Relaxed surfaces of Zn8Ge4Si4BiP15 (P1)

Miller indices refer to the conventional cell with roughly a = 7.7 Å, b = 11.9 Å, c = 7.7 Å, alpha = 108.8°, beta = 90.0°, gamma = 108.8°. A slab's termination, or an adsorbate's site, needn't be the most stable one. Unless it was free, the lattice is the bulk crystal's, which may come from another functional.

A (2-10) slab (3 Bi, 12 Ge, 45 P, 12 Si and 24 Zn atoms), relaxed in r2SCAN with the first 32 atoms held:
96
Lattice="7.7319 0 0 0.0428 21.3789 0 0 0 24.4714" pbc="T T F"
P 1.902 1.354 11.126
P 5.748 6.698 11.098
P 5.795 17.384 11.119
Ge 7.725 0.004 11.196
Zn 0.023 5.42 11.178
Ge 3.798 5.393 11.177
P 1.937 6.79 11.248
Zn 4.127 10.438 11.205
Ge 7.649 10.565 11.215
Ge 3.897 16.008 11.17
Zn 7.725 15.993 11.17
Zn 3.879 21.364 11.199
P 5.794 1.358 11.26
Bi 2.072 12.045 11.257
P 5.835 12.028 11.259
P 1.962 17.301 11.252
Si 5.802 2.782 13.003
P 3.903 4 13.048
Zn 1.926 2.647 13.122
P 7.7 4.019 13.078
Si 1.904 8.01 13.144
Si 5.807 13.329 13.135
P 3.997 14.707 13.121
Si 1.937 18.632 13.073
Zn 5.788 18.717 13.099
P 0.099 19.948 13.063
P 3.762 19.963 13.128
Zn 5.783 7.913 13.156
P 3.808 9.246 13.207
P 7.738 9.251 13.151
P 7.633 14.692 13.159
Zn 1.941 13.564 13.373
Bi 5.849 1.589 6.511
P 1.893 6.799 7.045
P 5.79 12.172 7.038
P 1.921 17.597 7.03
P 5.858 6.742 7.317
P 2.017 12.146 7.276
P 5.892 17.644 7.31
P 1.992 1.483 7.386
Zn 0.033 0.249 7.722
Ge 3.955 0.338 7.739
Ge 0.132 16.506 7.747
Zn 3.847 16.504 7.722
Ge 0.132 5.688 7.8
Zn 3.777 5.661 7.755
Ge 4.022 11.088 7.798
Zn 7.68 11.056 7.781
Si 1.97 13.495 9.074
P 0.046 14.683 9.143
Zn 5.736 2.592 9.211
Zn 1.878 7.978 9.164
Si 5.781 7.956 9.19
P 3.916 9.238 9.183
Zn 5.794 13.299 9.186
P 3.874 14.72 9.215
Zn 1.926 18.624 9.238
Si 1.902 2.664 9.274
P 0.011 3.929 9.265
P 3.77 3.951 9.326
P 7.62 9.267 9.285
Si 5.804 18.725 9.266
P 3.916 19.987 9.269
P 7.694 19.982 9.344
P 1.91 6.674 14.942
P 1.912 17.335 14.914
Ge 7.721 5.357 15.025
P 5.778 12.015 14.966
Zn 3.792 5.239 15.103
Zn 7.667 10.592 15.142
Ge 3.853 10.69 15.074
Ge 7.687 16.074 15.058
P 5.775 17.41 15.114
Ge 3.793 21.258 15.103
P 1.88 1.291 15.154
Bi 5.925 1.355 15.186
P 5.754 6.613 15.161
P 1.891 11.986 15.202
Zn 3.854 16.001 15.15
Zn 0.216 20.999 15.189
Si 2.007 3.045 16.546
Si 5.903 8.379 16.499
Si 2.03 13.761 16.502
Zn 1.869 8.348 16.564
Zn 5.724 13.724 16.552
Zn 1.886 18.909 16.624
Si 5.907 19.07 16.557
Zn 5.694 3.358 16.855
P 0.16 4.22 17.044
P 3.981 9.41 17.016
P 0.097 14.784 16.988
P 3.944 20.018 17.087
P 3.775 14.793 17.225
P 3.623 4.232 17.327
P 7.633 9.396 17.255
P 7.685 19.985 17.367

A (01-2) slab (3 Bi, 12 Ge, 45 P, 12 Si and 24 Zn atoms), relaxed in r2SCAN with the first 32 atoms held:
96
Lattice="7.7367 0 0 0.0693 21.3788 0 0 0 24.3781" pbc="T T F"
P 5.854 6.668 11.112
Ge 3.923 10.802 11.13
P 1.972 12.087 11.096
P 2.017 1.425 11.164
Ge 7.736 5.284 11.156
Zn 3.861 5.373 11.195
Zn 0.039 10.692 11.204
P 5.864 12.109 11.227
Zn 3.902 15.947 11.246
Ge 7.764 16.048 11.233
P 5.808 17.341 11.2
Ge 3.938 21.362 11.227
P 5.74 1.412 11.298
P 1.875 6.671 11.268
P 1.982 17.343 11.342
Zn 0.01 0.239 11.474
Si 5.749 2.724 13.14
Zn 1.965 2.754 13.141
P 7.647 3.975 13.103
Zn 1.941 13.328 13.124
Si 5.855 13.346 13.128
P 7.703 14.669 13.128
P 3.858 20.008 13.133
P 3.932 4.062 13.161
Zn 6.066 7.792 13.155
Si 1.827 7.886 13.17
P 0.09 9.315 13.16
P 3.963 14.573 13.157
Si 1.995 18.717 13.154
Zn 5.85 18.709 13.16
P 0.123 20.024 13.179
Bi 3.954 9.317 13.282
P 5.75 1.662 6.957
P 2.023 17.477 6.987
P 1.975 6.84 7.087
P 5.855 12.204 7.058
P 1.936 1.642 7.283
P 5.753 6.827 7.395
P 1.877 12.19 7.37
P 5.736 17.492 7.357
Ge 7.603 0.608 7.569
Zn 3.953 0.396 7.723
Ge 3.766 16.334 7.73
Zn 0.085 5.703 7.793
Ge 3.744 5.744 7.835
Zn 3.956 11.075 7.756
Ge 7.612 11.098 7.821
Zn 0.096 16.435 7.753
Zn 5.825 2.606 9.188
Zn 1.991 7.982 9.236
Zn 5.891 13.362 9.189
Zn 2.313 18.388 9.201
Si 1.966 2.688 9.252
P 0.07 3.917 9.294
P 3.847 3.96 9.278
Si 5.824 8.042 9.275
P 3.954 9.335 9.293
P 7.721 9.297 9.251
Si 1.948 13.399 9.254
P 3.855 14.622 9.264
P 0.103 14.715 9.317
Si 5.78 18.597 9.295
Bi 0.218 20.012 9.269
P 4.018 20.011 9.299
P 5.8 1.346 14.936
P 1.979 17.348 14.94
P 1.896 6.618 15.035
P 5.898 12.077 15.008
Ge 3.9 16.012 15.017
Ge 0.017 0.042 15.101
P 1.961 1.361 15.089
Ge 3.872 5.364 15.109
Ge 0.049 10.69 15.097
Zn 0.051 15.97 15.148
P 5.828 17.347 15.137
Zn 3.957 21.323 15.132
Zn 0.044 5.159 15.22
P 5.866 6.605 15.234
P 1.964 12.065 15.198
Zn 3.953 10.824 15.532
Si 1.821 3.042 16.52
Si 1.806 13.828 16.545
Zn 5.843 2.987 16.583
Zn 2.023 8.343 16.603
Si 5.736 8.386 16.558
Zn 5.92 13.799 16.587
Zn 2.116 18.93 16.606
Si 5.62 19.009 16.602
P 3.745 4.072 17.038
P 7.652 9.431 17.046
P 3.768 14.819 17.01
P 3.944 20.137 17.246
P 0.077 3.985 17.339
P 0.11 14.88 17.324
P 3.994 9.332 17.4
Bi 7.725 20.228 17.568

A (1-31) slab (3 Bi, 12 Ge, 45 P, 12 Si and 24 Zn atoms), relaxed in r2SCAN with the first 32 atoms held:
96
Lattice="10.9543 0 0 -5.4443 15.2754 0 0 0 24.3809" pbc="T T F"
P 4.169 0.194 11.094
Zn 2.712 2.068 11.113
Zn 8.22 2.179 11.059
P -1.426 4.137 11.059
Si 2.751 5.858 11.123
Si 8.169 5.935 11.104
P 4.006 7.736 11.099
Ge -2.745 9.766 11.109
P -1.34 11.637 11.051
Zn -2.731 13.565 11.122
Zn 2.566 13.848 11.08
P 9.646 0.28 11.154
P 4.051 4.016 11.19
P -1.479 7.791 11.191
Ge 2.65 9.637 11.162
Bi 4.15 11.779 11.188
Si 5.543 0.279 12.883
Ge -0.061 4.065 12.944
P 1.378 5.92 12.934
Si -0.04 0.238 13.042
P 1.239 2.124 12.98
P 6.836 2.139 12.972
Ge 5.476 4.048 13.032
P 6.858 5.94 12.96
Zn 5.458 7.873 12.977
Zn -0.026 11.694 13.024
P 1.32 13.672 13.039
Zn -0.048 7.831 13.097
P 1.342 9.749 13.102
P 6.933 9.745 13.088
P -4.142 13.667 13.062
Zn 5.637 11.668 13.33
Bi -1.082 7.696 6.553
P 4.202 7.701 7.008
P 4.399 11.544 7.078
P 4.158 0.35 7.16
P 9.545 3.781 7.183
P 4.093 3.932 7.2
P -1.038 11.685 7.181
P 9.617 0.185 7.284
Zn -2.326 9.814 7.643
Ge 8.526 5.788 7.657
Zn 3.145 9.681 7.737
Zn 3.128 13.363 7.731
Zn -2.308 13.55 7.682
Ge 3.119 5.943 7.767
Si 8.53 1.986 7.89
Si 3.049 2.108 7.851
Si 5.539 11.622 8.959
Ge 5.434 0.123 9.116
Zn 5.412 7.835 9.116
Si -0.055 11.62 9.145
Ge 0.007 0.099 9.192
P 6.773 2.048 9.175
P 1.321 2.06 9.19
Zn 0.001 4.014 9.154
Zn 5.457 4.01 9.243
Zn -0.096 7.817 9.236
P 1.28 9.746 9.221
P 6.842 9.755 9.163
P -4.093 13.485 9.153
P 1.29 13.482 9.168
P 1.4 5.911 9.297
P 6.864 5.912 9.27
P 9.578 0.239 14.877
Zn 8.183 2.153 14.949
P -1.347 4.067 14.89
Zn 2.73 5.992 14.907
P 3.985 7.972 14.854
Si 2.693 9.841 14.927
P -1.476 11.663 14.944
P 4.139 4.098 14.963
Zn 8.177 5.937 14.95
P -1.495 7.891 14.968
Si -2.724 9.798 14.952
P 3.996 11.667 15.009
Ge 2.702 13.638 14.999
Zn 2.361 2.405 15.052
Ge -2.902 13.542 15.099
Bi 4.128 0.407 15.151
Ge 0.329 7.854 16.29
Ge 5.754 7.898 16.254
Si 0.328 4.04 16.351
Si 5.868 4.09 16.373
Zn 0.338 11.812 16.414
Zn 0.354 0.281 16.501
Zn 5.752 11.748 16.519
Zn 6.273 0.405 16.77
P 1.502 9.743 16.834
P 6.976 9.729 16.828
P 1.37 5.938 16.93
P 6.799 6.003 16.977
P 7.134 2.538 17.123
P -3.993 13.601 17.113
P 1.719 13.586 17.067
P 1.295 2.348 17.204

A (-121) slab (3 Bi, 12 Ge, 45 P, 12 Si and 24 Zn atoms), relaxed in r2SCAN with the first 32 atoms held:
96
Lattice="10.9215 0 0 5.4582 15.2772 0 0 0 24.2385" pbc="T T F"
Ge 10.919 0.16 11.116
Ge 5.409 0.255 11.104
P 4.142 2.208 11.062
Si 10.878 3.947 11.144
Si 5.459 4.037 11.137
P 9.57 5.792 11.108
Zn 5.458 7.836 11.137
P 4.037 9.733 11.079
Bi 9.696 9.725 11.068
Zn 5.465 11.635 11.123
Zn 11.099 11.924 11.087
P 14.971 13.561 11.089
P 9.608 2.083 11.19
P 4.122 5.868 11.192
Zn 11.113 7.537 11.176
P 9.505 13.635 11.184
Si 13.581 13.619 12.879
P 1.454 0.189 12.958
P 6.811 0.177 12.97
Zn 2.745 2.184 12.957
P 6.762 4.047 12.998
P 12.191 4.052 12.997
Zn 8.157 5.985 13.02
Ge 13.664 9.792 13.027
P 6.896 11.723 13.049
P 12.344 11.747 13.046
Zn 8.164 2.125 13.062
Zn 2.749 5.925 13.122
P 6.744 7.894 13.146
Si 8.202 13.596 13.054
P 12.31 7.881 13.171
Ge 8.148 9.762 13.176
Bi 3.742 5.751 6.614
P 15.036 13.621 7.028
P 3.964 1.793 7.081
P 9.427 1.92 7.116
P 9.329 5.849 7.106
P 9.422 9.719 7.197
P 9.572 13.488 7.164
P 3.907 9.798 7.301
Zn 5.176 3.735 7.624
Zn 5.16 7.782 7.583
Zn 10.492 3.937 7.727
Si 5.046 0.114 7.803
Si 10.516 0.21 7.77
Zn 10.573 7.694 7.757
Ge 5.055 11.7 7.829
Ge 10.581 11.575 7.864
Si 8.083 9.647 9.021
Zn 2.729 2.098 9.138
Ge 8.243 5.882 9.111
Zn 13.69 13.577 9.069
P 1.316 0.148 9.186
P 6.775 0.155 9.194
Zn 8.225 2.09 9.217
Ge 2.814 5.827 9.17
P 6.835 7.795 9.185
P 12.402 7.781 9.226
Si 13.661 9.649 9.221
P 6.867 11.564 9.184
P 12.439 11.586 9.167
Zn 8.175 13.518 9.183
P 6.808 4 9.301
P 12.234 3.987 9.313
Zn 5.431 0.256 14.928
P 4.099 2.186 14.886
Ge 5.444 4.109 14.945
P 9.609 6.099 14.917
P 9.521 13.613 14.868
Zn 0.313 0.509 15.044
P 9.597 2.181 14.993
Ge 10.882 4.167 14.953
P 4.147 6.015 15.011
P 4.119 9.711 14.975
P 9.597 9.752 15.048
Zn 10.951 11.692 15.02
Bi 15.144 13.621 15.019
Si 5.473 7.866 15.058
Si 10.976 7.921 15.063
Zn 5.74 11.42 15.089
Si 2.434 2.19 16.316
Si 7.835 2.15 16.311
Zn 7.828 6.101 16.41
Zn 2.334 6.067 16.471
Zn 13.192 9.88 16.492
Ge 7.87 13.619 16.475
Zn 7.789 9.808 16.55
Ge 13.035 13.65 16.6
P 6.779 3.993 16.86
P 12.186 3.968 16.891
P 6.516 7.916 17
P 11.998 7.934 17.009
P 6.645 0.438 17.052
P 1.517 0.383 17.152
P 11.987 11.802 17.204
P 6.769 11.853 17.227

A (1-10) slab (2 Bi, 8 Ge, 30 P, 8 Si and 16 Zn atoms), relaxed in r2SCAN with the first 24 atoms held:
64
Lattice="7.7319 0 0 -3.8561 11.3561 0 0 0 28.5928" pbc="T T F"
P 1.902 2.567 11.743
P 5.794 2.617 11.868
Ge -0.007 1.322 12.269
Zn 3.836 1.305 12.278
P 3.903 5.71 12.649
P -0.032 5.738 12.671
Si 5.802 4.549 13.021
Zn 1.926 4.463 13.18
P 1.896 8.892 13.559
P -1.937 8.859 13.712
Ge -0.002 7.616 14.075
Zn 3.826 7.602 14.08
P 0.056 0.609 14.512
P 3.719 0.645 14.569
Si -1.961 10.731 14.971
Zn 1.889 10.82 14.966
P 1.936 3.904 15.515
Bi 5.905 3.919 15.507
Zn 0.228 2.39 16.006
Ge 3.75 2.513 15.971
P 0.098 7.057 16.353
P 3.734 7.056 16.394
Si 1.908 5.766 16.835
Zn -1.958 6.068 16.979
P 3.976 9.677 7.018
Bi -0.062 2.292 7.075
P -0.08 9.658 7.199
Zn 2.012 8.841 7.98
Si -1.992 8.913 8.034
P 2.013 1.355 8.426
Ge 4.199 0.225 8.567
Zn -3.711 11.278 8.774
P 0.11 4.315 8.87
P 3.76 4.471 8.973
Si 1.952 3.247 9.624
Zn 5.797 3.537 9.735
P -1.983 7.629 9.879
P 1.932 7.691 10.012
Zn -0.022 6.408 10.326
Ge 3.821 6.343 10.374
P 0.034 10.759 10.87
P 3.758 10.715 11.007
Zn -1.918 9.504 11.404
Si 1.845 9.52 11.382
P -2.004 10.228 17.196
P 1.905 10.356 17.283
Zn -0.009 9.035 17.65
Ge 3.774 9.022 17.644
P 3.858 1.922 18.226
P -0.068 2.032 18.31
Si 5.804 0.81 18.647
Zn 1.862 0.721 18.785
P 1.82 5.105 18.999
Zn 3.907 4.088 19.075
P 5.899 5.226 19.204
Zn 1.884 7.208 19.908
P 3.897 8.355 19.926
Ge -0.003 3.799 19.989
P -0.128 8.36 20.009
Si -1.996 7.136 20.331
P 5.687 0.324 20.84
Ge -0.169 10.525 20.792
Zn 3.89 10.505 20.82
P 1.907 0.406 21.211

A (1-10) slab (2 Bi, 8 Ge, 30 P, 8 Si and 16 Zn atoms), relaxed in r2SCAN with the first 24 atoms held:
64
Lattice="7.7319 0 0 -3.8561 11.3561 0 0 0 28.5928" pbc="T T F"
P 1.902 2.567 11.743
P 5.794 2.617 11.868
Ge -0.007 1.322 12.269
Zn 3.836 1.305 12.278
P 3.903 5.71 12.649
P -0.032 5.738 12.671
Si 5.802 4.549 13.021
Zn 1.926 4.463 13.18
P 1.896 8.892 13.559
P -1.937 8.859 13.712
Ge -0.002 7.616 14.075
Zn 3.826 7.602 14.08
P 0.056 0.609 14.512
P 3.719 0.645 14.569
Si -1.961 10.731 14.971
Zn 1.889 10.82 14.966
P 1.936 3.904 15.515
Bi 5.905 3.919 15.507
Zn 0.228 2.39 16.006
Ge 3.75 2.513 15.971
P 0.098 7.057 16.353
P 3.734 7.056 16.394
Si 1.908 5.766 16.835
Zn -1.958 6.068 16.979
P 3.976 9.67 7.007
Bi -0.008 2.328 7.051
P -0.088 9.633 7.178
Zn 2.013 8.831 7.972
Si -1.996 8.893 8.028
P 2.016 1.356 8.433
Ge 4.17 0.179 8.57
Zn -3.711 11.263 8.759
P 0.115 4.311 8.87
P 3.763 4.474 8.963
Si 1.961 3.251 9.632
Zn 5.795 3.539 9.741
P -1.984 7.624 9.877
P 1.934 7.691 10.007
Zn -0.018 6.42 10.346
Ge 3.819 6.34 10.377
P 0.026 10.751 10.873
P 3.757 10.719 10.997
Zn -1.928 9.498 11.413
Si 1.847 9.516 11.383
P -2.006 10.23 17.192
P 1.903 10.353 17.28
Zn -0.012 9.034 17.66
Ge 3.774 9.019 17.651
P 3.854 1.927 18.223
P -0.074 2.037 18.306
Si 5.801 0.81 18.645
Zn 1.856 0.73 18.784
P 1.814 5.108 18.996
Zn 3.91 4.097 19.074
P 5.894 5.247 19.2
Zn 1.877 7.218 19.906
P 3.898 8.351 19.926
Ge -0.019 3.81 19.984
P -0.142 8.354 20.005
Si -2.007 7.123 20.413
P 5.683 0.324 20.834
Ge -0.173 10.518 20.782
Zn 3.887 10.501 20.814
P 1.906 0.404 21.203

A (01-1) slab (2 Bi, 8 Ge, 30 P, 8 Si and 16 Zn atoms), relaxed in r2SCAN with the first 24 atoms held:
64
Lattice="7.7367 0 0 -3.8221 11.3742 0 0 0 28.5053" pbc="T T F"
Zn -1.671 6.671 11.697
Si 1.827 6.754 11.744
P 0.09 8.102 12.22
Bi 3.954 8.062 12.335
Zn -0.012 3.615 12.674
Ge 3.849 3.714 12.696
P 1.893 4.942 13.104
P 5.804 4.895 13.238
Zn 5.763 0.514 13.55
Si 1.941 0.53 13.559
P 0.048 1.673 14.004
P 3.788 1.774 14.009
Ge 0.024 8.715 14.496
Zn 3.902 8.871 14.816
P -1.828 10.091 14.927
P 1.895 10.034 15.049
Zn 1.936 5.563 15.413
Si 5.817 5.572 15.41
P -0.057 6.794 15.829
P 3.945 6.792 15.877
Ge -0.024 2.35 16.231
Zn 3.838 2.42 16.298
P 5.831 3.667 16.66
P 1.851 3.616 16.808
P 1.935 1.601 7.467
P 5.708 1.474 7.743
Zn 0.041 0.319 7.757
Ge 3.705 0.333 7.819
Si -1.914 8.297 8.343
Ge 0.018 4.846 8.537
P -0.042 9.502 8.509
P 3.966 9.5 8.557
Zn 1.962 8.314 8.689
P -1.779 6.33 9.319
Zn 3.929 5.272 9.51
P 1.8 6.19 9.55
Zn 1.917 1.968 9.897
Si 5.82 1.965 9.94
P -0.078 3.198 10.331
P 3.939 3.144 10.428
Zn 0.045 10.088 10.911
Ge 3.894 10.251 10.856
P 5.778 0.097 11.228
P 1.946 0.047 11.335
Si 1.866 10.712 17.203
Zn -1.926 10.663 17.254
P -0.14 0.489 17.656
P 3.851 0.536 17.686
Zn 0.01 7.355 18.149
Ge 3.796 7.471 18.177
P 1.883 8.803 18.39
P -1.954 8.661 18.605
Zn 6.211 3.793 19.024
Si 1.634 3.928 18.977
P 0.278 5.562 19.683
Ge 3.822 1.236 19.962
Zn -0.208 1.071 20.092
Bi 3.007 5.763 20.266
P 1.8 2.316 20.446
Zn 1.903 9.81 20.499
Si -2.081 9.888 20.462
P 5.66 2.42 20.748
P -0.164 10.663 21.283
P 3.884 10.471 21.524

A (10-1) slab (2 Bi, 8 Ge, 30 P, 8 Si and 16 Zn atoms), relaxed in r2SCAN with the first 24 atoms held:
64
Lattice="10.9215 0 0 5.4514 10.6895 0 0 0 28.1436" pbc="T T F"
Zn 11.1 10.431 12.535
Si 2.652 2.78 12.606
Si 8.195 2.638 12.711
Ge 5.449 5.311 12.681
Ge 10.86 5.385 12.741
Zn 13.658 7.912 12.736
Zn 8.144 8.026 12.707
Zn 5.445 10.667 12.722
Bi 4.231 1.343 14.029
P 9.494 1.341 14.042
P 6.905 4.011 13.986
P 12.262 3.993 13.986
P 4.138 6.598 14.112
P 9.593 6.777 14.112
P 12.297 9.239 14.172
P 6.732 9.267 14.164
Zn 10.923 2.635 15.437
Zn 13.615 5.286 15.447
Zn 8.196 5.402 15.416
Si 5.408 7.931 15.416
Ge 13.651 10.675 15.442
Si 10.911 7.998 15.475
Ge 8.135 10.547 15.525
Zn 5.635 2.863 15.618
Zn 8.166 8.031 8.252
Zn 13.664 8.01 8.334
P 4.398 6.578 8.533
P 9.848 6.584 8.493
P 6.577 9.523 8.695
P 12.021 9.476 8.759
Ge 2.99 0.161 9.657
Si 5.409 8.027 9.905
Si 10.791 7.977 9.999
Zn 8.405 5.799 10.125
Zn 3.085 5.663 10.246
Ge 13.329 10.404 10.42
Zn 10.964 2.64 10.728
P 6.853 1.517 11.249
P 4.126 3.903 11.318
P 12.164 6.683 11.293
P 6.685 6.754 11.326
P 9.501 9.308 11.266
P 1.574 1.203 11.373
P 9.388 4.069 11.412
P 15.068 9.271 11.364
P 9.427 3.976 16.726
P 1.437 1.302 16.776
P 6.782 6.805 16.825
P 9.487 9.108 16.846
P 14.926 9.187 16.756
P 6.985 1.354 16.942
P 3.917 3.935 16.908
P 12.285 6.771 16.877
Ge 11.204 4.965 17.671
Zn 5.114 0.211 17.848
Ge 5.694 5.072 17.751
Zn 10.678 0.138 17.864
Si 2.709 2.468 18.216
Si 8.337 2.703 18.209
P 12.086 3.696 19.391
P 7.009 4.128 19.412
P 3.781 1.103 19.601
Zn 5.396 2.599 19.742
Bi 10.197 1.817 19.949

A (001) slab (2 Bi, 8 Ge, 30 P, 8 Si and 16 Zn atoms), relaxed in r2SCAN with the first 25 atoms held:
64
Lattice="7.7367 0 0 -3.8453 11.3598 0 0 0 28.6365" pbc="T T F"
Zn -0.012 6.26 11.474
P -0.057 10.721 11.866
P 3.945 10.751 11.904
Si -1.92 9.514 12.325
Zn 1.936 9.509 12.334
P 5.794 2.579 12.646
P 1.949 2.644 12.762
Ge 0.009 1.382 13.116
Zn 3.861 1.304 13.223
P 0.048 5.618 13.739
P 3.788 5.698 13.678
Zn 5.763 4.437 14.131
Si 1.941 4.455 14.128
P -1.906 8.849 14.506
P 1.851 8.905 14.652
Ge -0.024 7.563 15.018
Zn 3.838 7.66 15.024
P 3.912 0.675 15.531
Bi 0.039 0.719 15.645
Zn -1.694 10.601 16.044
Si 1.804 10.695 16.027
P 1.994 3.936 16.339
P 5.717 3.97 16.47
Ge 3.846 2.603 16.888
Zn -0.013 2.927 17.034
P -1.858 6.501 7.056
P 1.973 6.612 7.385
Bi 4.28 9.944 7.699
Zn 4.003 5.636 8.101
Ge -0.063 5.713 8.106
P 0.265 9.585 8.172
P 1.931 1.066 8.74
Zn -1.582 8.201 8.747
Si 2.028 8.366 8.822
P 5.692 1.409 9.063
Ge 3.839 0.023 9.604
Zn -0.04 0.479 9.865
P -0.089 4.372 10.022
P 3.865 4.378 10.053
Zn 1.86 3.025 10.334
Si 5.74 3.164 10.437
P 1.937 7.605 10.971
P -1.939 7.621 11.052
Ge 3.833 6.328 11.416
P -0.129 7.023 17.316
P 3.896 7.084 17.33
Si 5.73 5.824 17.757
Zn 1.903 5.854 17.753
P 1.854 10.122 18.211
P -1.945 10.228 18.389
Ge 3.832 8.964 18.724
Zn -0.038 8.858 18.898
Zn 5.828 0.865 19.153
P 3.727 1.966 19.189
P 0.028 2.131 19.308
Si 1.813 0.824 19.452
P 5.795 5.175 19.924
Zn 3.733 4.166 20.003
P 1.727 5.244 20.11
Si 1.757 7.324 20.838
Zn -1.969 7.297 20.886
Ge -0.13 3.938 20.968
P 3.677 8.478 20.989
P 0.008 8.493 21.284

A (1-11) slab (2 Bi, 8 Ge, 30 P, 8 Si and 16 Zn atoms), relaxed in r2SCAN with the first 25 atoms held:
64
Lattice="10.9543 0 0 -5.4376 10.6894 0 0 0 28.154" pbc="T T F"
P -1.265 4.035 11.448
Ge 8.217 0.014 12.738
Si 0.003 2.655 12.737
Si 5.586 2.798 12.656
Zn 2.755 5.314 12.697
Zn -2.691 5.43 12.739
Zn 5.476 7.93 12.744
Zn 0.027 8.044 12.691
Ge -2.781 10.575 12.683
P 9.621 1.363 14.035
P 1.282 4.018 14.043
P 6.879 4.034 14.048
P 4.094 6.62 14.144
P -1.383 6.799 14.138
P -4.089 9.267 14.119
P 1.502 9.274 14.106
Bi 4.157 1.365 14.233
Ge -0.018 5.401 15.405
Si 2.794 7.956 15.414
Zn 8.231 2.661 15.463
Ge 5.519 5.326 15.455
Si -2.743 8.024 15.456
Zn 5.498 10.682 15.455
Zn 2.572 2.889 15.636
Zn 0.206 10.445 15.65
Zn 0.001 7.919 8.286
Zn 5.474 8.098 8.37
P 1.673 9.373 8.558
P -3.804 9.507 8.579
P -1.63 6.459 8.675
P 3.866 6.581 8.758
Ge 0.181 5.118 9.739
Si -2.781 7.982 9.862
Si 2.613 7.991 10.073
Zn 0.22 10.188 10.158
Zn -5.128 10.397 10.315
Ge 5.156 5.637 10.403
Zn 8.328 2.514 10.662
P 4.158 3.837 11.264
P 1.332 6.636 11.331
P 6.935 6.706 11.303
P -1.512 9.214 11.305
P 4.021 9.291 11.345
P 6.679 1.235 11.4
P 1.38 1.446 11.398
P 1.318 6.846 16.722
P 6.79 1.337 16.758
P -1.255 4.027 16.789
P 6.796 6.797 16.773
P -1.424 9.166 16.932
P 4.131 9.165 16.887
P 1.16 1.427 16.958
P 4.284 4.045 16.978
Ge 3.008 0.313 17.734
Ge 8.453 0.224 17.787
Zn 7.912 5.072 17.824
Zn 2.445 5.194 17.879
Si 5.661 2.646 18.188
Si 0.033 2.942 18.275
P 4.336 1.223 19.401
P 7.118 3.681 19.535
P 1.156 4.299 19.64
Zn 2.776 2.806 19.743
Bi 9.035 1.851 19.901

A (02-1) slab (2 Bi, 8 Ge, 30 P, 8 Si and 16 Zn atoms), relaxed in r2SCAN with the first 24 atoms held:
64
Lattice="7.7367 0 0 -3.799 15.7881 0 0 0 24.6341" pbc="T T F"
Zn 0.011 6.395 10.423
Ge 3.872 6.473 10.489
P 0.072 4.059 10.71
P 3.811 4.145 10.761
Zn -1.648 9.558 10.962
Si 1.85 9.61 11.042
P 1.916 7.375 11.416
P 5.827 7.272 11.513
Zn 0.062 12.958 11.769
Ge 3.946 13.087 11.799
P 0.113 10.587 12.085
Bi 3.977 10.499 12.169
Si 5.749 0.44 12.465
Zn 1.965 0.459 12.487
P 1.995 13.984 12.721
P -1.85 13.903 12.826
Ge -0.001 3.634 12.999
Zn 3.861 3.666 13.091
P -0.09 1.316 13.359
P 3.932 1.332 13.462
Zn 1.959 6.863 13.751
Si 5.84 6.873 13.753
P 5.854 4.606 13.986
P 1.875 4.493 14.094
Ge 0.095 9.548 7.375
P 1.238 3.672 7.57
P 6.709 3.807 7.59
Zn 1.977 5.837 7.726
Si 6.212 5.909 7.826
P 4.126 6.829 8.126
P 0.146 7.26 8.118
Zn 4.005 9.18 8.315
P -1.773 10.315 8.736
Ge 3.914 0.174 8.755
P 1.942 10.12 8.84
Si -1.812 12.538 8.79
Zn 1.988 12.432 9.015
P 4.034 13.511 9.424
P 0.005 13.588 9.39
Zn 0.074 0.079 9.667
Si 1.903 3.233 9.763
Zn 5.802 3.182 9.823
P 2.106 1.016 10.128
P 5.704 0.859 10.214
Ge 0.271 10.148 14.372
P 0.012 7.812 14.619
P 2.483 10.96 14.622
P 4.031 7.495 14.923
Zn 2.131 13.368 15.03
Si -1.779 13.367 15.085
Zn 4.461 9.806 15.182
Zn 0.275 0.4 15.506
P -1.423 11.15 15.602
Ge 3.838 0.797 15.756
P 0.107 14.233 15.991
P 4.093 13.981 16.135
Si 1.786 3.733 16.237
Zn 6.314 3.838 16.161
Zn -0.136 6.616 16.585
P 1.847 1.564 16.71
Ge 5.109 6.374 16.808
P 5.452 1.912 17.071
P 0.283 4.67 17.609
Bi 3.903 4.044 17.875
